Relaxed structures: Fm-3m NaBr(100) on P212121 BaGeO3(001)

6 cells of NaBr(100) on 4 of BaGeO3(001), with [001] along [010]; the film is strained by +4.0% and −3.2% in the plane and +0.2% along its normal. The learned potential PET-MAD placed the film on the substrate, for up to three pairs of terminations. DFT then relaxed up to 6 Å on each side of the interface, with the rest of the substrate held and the rest of the film rigid, and the same atoms of each slab alone.

The interface (24 Ba, 42 Br, 24 Ge, 42 Na and 72 O atoms), relaxed in r2SCAN+rVV10:
204
Lattice="0 5.7 0 -18.3749 0 0 0 0 51.2" pbc="T T F"
O -17.296 5.239 6.87
O -12.703 5.239 6.87
O -8.109 5.239 6.87
O -3.515 5.239 6.87
Ba -15.072 1.008 7.274
Ba -10.478 1.008 7.274
Ba -5.884 1.008 7.274
Ba -1.291 1.008 7.274
O -17.3 2.298 7.802
O -12.706 2.298 7.802
O -8.113 2.298 7.802
O -3.519 2.298 7.802
Ge -17.59 3.985 7.985
Ge -12.997 3.985 7.985
Ge -8.403 3.985 7.985
Ge -3.809 3.985 7.985
O -14.794 4.011 8.324
O -10.2 4.011 8.324
O -5.606 4.011 8.324
O -1.013 4.011 8.324
O -17.093 4.425 9.685
O -12.5 4.425 9.685
O -7.906 4.425 9.685
O -3.312 4.425 9.685
O -15.021 0.567 10.037
O -10.428 0.567 10.037
O -5.834 0.567 10.037
O -1.24 0.567 10.037
Ge -15.316 4.561 9.953
Ge -10.722 4.561 9.953
Ge -6.128 4.561 9.953
Ge -1.535 4.561 9.953
Ba -17.378 1.796 10.758
Ba -12.784 1.796 10.758
Ba -8.19 1.796 10.758
Ba -3.597 1.796 10.758
O -14.97 3.496 11.258
O -10.376 3.496 11.258
O -5.782 3.496 11.258
O -1.189 3.496 11.258
O -17.205 0.644 13.132
O -12.611 0.644 13.132
O -8.018 0.644 13.132
O -3.424 0.644 13.132
Ba -14.821 4.665 13.608
Ba -10.227 4.665 13.608
Ba -5.633 4.665 13.608
Ba -1.04 4.665 13.608
O -17.179 3.449 14.262
O -12.585 3.449 14.262
O -7.992 3.449 14.262
O -3.398 3.449 14.262
Ge -16.887 1.754 14.411
Ge -12.293 1.754 14.411
Ge -7.7 1.754 14.411
Ge -3.106 1.754 14.411
O -15.103 1.648 14.729
O -10.509 1.648 14.729
O -5.915 1.648 14.729
O -1.322 1.648 14.729
O -17.4 1.202 16.053
O -12.806 1.202 16.053
O -8.212 1.202 16.053
O -3.618 1.202 16.053
Ge -14.59 1.097 16.371
Ge -9.997 1.097 16.371
Ge -5.403 1.097 16.371
Ge -0.809 1.097 16.371
O -14.882 5.101 16.52
O -10.289 5.101 16.52
O -5.695 5.101 16.52
O -1.101 5.101 16.52
Ba -17.118 3.885 17.174
Ba -12.524 3.885 17.174
Ba -7.93 3.885 17.174
Ba -3.337 3.885 17.174
O -14.908 2.206 17.651
O -10.315 2.206 17.651
O -5.721 2.206 17.651
O -1.127 2.206 17.651
O -17.348 5.065 19.489
O -12.532 5.075 19.492
O -8.111 4.987 19.588
O -3.496 4.971 19.595
Ba -10.475 1.032 20.033
Ba -5.878 0.957 20.014
Ba -1.303 1 20.013
Ba -15.12 1.173 19.983
O -8.092 2.19 20.746
O -3.535 2.167 20.735
O -17.321 2.288 20.677
O -12.791 2.331 20.674
Ge -17.64 3.979 20.794
Ge -12.988 4.047 20.794
Ge -8.422 3.884 20.869
Ge -3.813 3.866 20.874
O -14.716 4.503 21.045
O -1.032 4.034 21.124
O -10.197 3.922 21.193
O -5.592 3.97 21.17
O -17.044 4.647 22.353
O -12.49 4.571 22.437
O -3.281 4.312 22.548
O -7.896 4.395 22.52
Ge -15.297 4.327 22.759
Ge -10.723 4.469 22.842
Ge -6.103 4.501 22.823
Ge -1.482 4.48 22.823
O -5.819 0.502 22.856
O -1.309 0.495 22.908
O -10.319 0.442 22.959
O -15.07 2.652 23.012
Ba -12.818 1.526 23.432
Ba -17.339 1.5 23.502
Ba -8.153 1.746 23.524
Ba -3.618 1.722 23.532
O -14.971 5.594 23.869
O -10.609 3.254 24.042
O -5.805 3.33 24.035
O -0.975 3.336 23.988
Na -11.425 3.281 26.245
Na -0.22 3.322 26.233
Na -15.028 5.657 26.203
Na -5.847 3.321 26.317
Br -5.89 0.431 26.439
Br -15.273 2.846 26.368
Br -18.343 0.404 26.521
Br -11.877 0.38 26.476
Br -8.662 3.041 26.715
Br -3.036 3.06 26.679
Na -8.92 0.17 26.877
Na -2.866 0.189 26.908
Na -15.131 3.053 29.318
Br -15.082 0.203 29.424
Br -18.219 3.16 29.446
Br -11.971 3.15 29.386
Na -18.085 0.309 29.49
Na -12.1 0.3 29.489
Na -5.902 0.329 29.501
Br -5.889 3.176 29.52
Br -8.965 0.257 29.626
Br -2.86 0.265 29.642
Na -8.924 3.104 29.606
Na -2.859 3.112 29.596
Br -18.156 0.278 32.473
Na -15.094 0.278 32.473
Br -12.031 0.278 32.473
Na -8.969 0.278 32.473
Br -5.906 0.278 32.473
Na -2.844 0.278 32.473
Na -18.156 3.127 32.473
Br -15.094 3.127 32.473
Na -12.031 3.127 32.473
Br -8.969 3.127 32.473
Na -5.906 3.127 32.473
Br -2.844 3.127 32.473
Na -18.156 0.278 35.423
Br -15.094 0.278 35.423
Na -12.031 0.278 35.423
Br -8.969 0.278 35.423
Na -5.906 0.278 35.423
Br -2.844 0.278 35.423
Br -18.156 3.127 35.423
Na -15.094 3.127 35.423
Br -12.031 3.127 35.423
Na -8.969 3.127 35.423
Br -5.906 3.127 35.423
Na -2.844 3.127 35.423
Br -18.156 0.278 38.373
Na -15.094 0.278 38.373
Br -12.031 0.278 38.373
Na -8.969 0.278 38.373
Br -5.906 0.278 38.373
Na -2.844 0.278 38.373
Na -18.156 3.127 38.373
Br -15.094 3.127 38.373
Na -12.031 3.127 38.373
Br -8.969 3.127 38.373
Na -5.906 3.127 38.373
Br -2.844 3.127 38.373
Na -18.141 0.283 41.344
Br -15.093 0.279 41.308
Na -12.016 0.283 41.344
Br -8.968 0.279 41.308
Na -5.891 0.283 41.344
Br -2.843 0.279 41.308
Br -18.155 3.129 41.308
Na -15.079 3.133 41.344
Br -12.03 3.129 41.308
Na -8.954 3.133 41.344
Br -5.906 3.129 41.308
Na -2.829 3.133 41.344
Na -15.086 0.279 44.205
Na -8.961 0.279 44.205
Na -2.836 0.279 44.205
Na -18.149 3.129 44.205
Na -12.024 3.129 44.205
Na -5.899 3.129 44.205
Br -18.15 0.278 44.338
Br -12.025 0.278 44.338
Br -5.9 0.278 44.338
Br -15.087 3.128 44.338
Br -8.963 3.128 44.338
Br -2.837 3.128 44.338

The strained slab of Fm-3m NaBr(100) alone (42 Br and 42 Na atoms), relaxed in r2SCAN+rVV10:
84
Lattice="0 5.7 0 -18.3749 0 0 0 0 32" pbc="T T F"
Br -18.154 0.281 7.095
Br -12.024 0.281 7.087
Br -5.903 0.282 7.084
Br -15.087 3.134 7.09
Br -8.96 3.134 7.091
Br -2.837 3.136 7.087
Na -15.072 0.283 7.226
Na -8.944 0.286 7.221
Na -2.812 0.291 7.221
Na -18.145 3.132 7.225
Na -12.016 3.131 7.224
Na -5.892 3.134 7.219
Na -18.156 0.283 10.076
Br -15.094 0.279 10.114
Na -12.025 0.28 10.074
Br -8.968 0.28 10.116
Na -5.907 0.281 10.07
Br -2.846 0.284 10.111
Br -18.162 3.132 10.116
Na -15.093 3.129 10.079
Br -12.031 3.13 10.115
Na -8.968 3.131 10.07
Br -5.903 3.13 10.111
Na -2.847 3.139 10.068
Br -18.162 0.276 13.05
Na -15.1 0.276 13.05
Br -12.037 0.276 13.05
Na -8.975 0.276 13.05
Br -5.912 0.276 13.05
Na -2.85 0.276 13.05
Na -18.162 3.126 13.05
Br -15.1 3.126 13.05
Na -12.037 3.126 13.05
Br -8.975 3.126 13.05
Na -5.912 3.126 13.05
Br -2.85 3.126 13.05
Na -18.162 0.276 16.001
Br -15.1 0.276 16.001
Na -12.037 0.276 16.001
Br -8.975 0.276 16.001
Na -5.912 0.276 16.001
Br -2.85 0.276 16.001
Br -18.162 3.126 16.001
Na -15.1 3.126 16.001
Br -12.037 3.126 16.001
Na -8.975 3.126 16.001
Br -5.912 3.126 16.001
Na -2.85 3.126 16.001
Br -18.162 0.276 18.951
Na -15.1 0.276 18.951
Br -12.037 0.276 18.951
Na -8.975 0.276 18.951
Br -5.912 0.276 18.951
Na -2.85 0.276 18.951
Na -18.162 3.126 18.951
Br -15.1 3.126 18.951
Na -12.037 3.126 18.951
Br -8.975 3.126 18.951
Na -5.912 3.126 18.951
Br -2.85 3.126 18.951
Na -18.147 0.281 21.922
Br -15.099 0.278 21.885
Na -12.022 0.281 21.922
Br -8.974 0.278 21.885
Na -5.897 0.281 21.922
Br -2.849 0.278 21.885
Br -18.162 3.128 21.885
Na -15.085 3.131 21.922
Br -12.037 3.128 21.885
Na -8.96 3.131 21.922
Br -5.912 3.128 21.885
Na -2.834 3.131 21.922
Na -15.092 0.278 24.782
Na -8.967 0.278 24.782
Na -2.842 0.278 24.782
Na -18.155 3.128 24.782
Na -12.03 3.128 24.782
Na -5.905 3.128 24.782
Br -18.156 0.276 24.916
Br -12.031 0.276 24.916
Br -5.906 0.276 24.916
Br -15.093 3.126 24.916
Br -8.969 3.126 24.916
Br -2.844 3.126 24.916
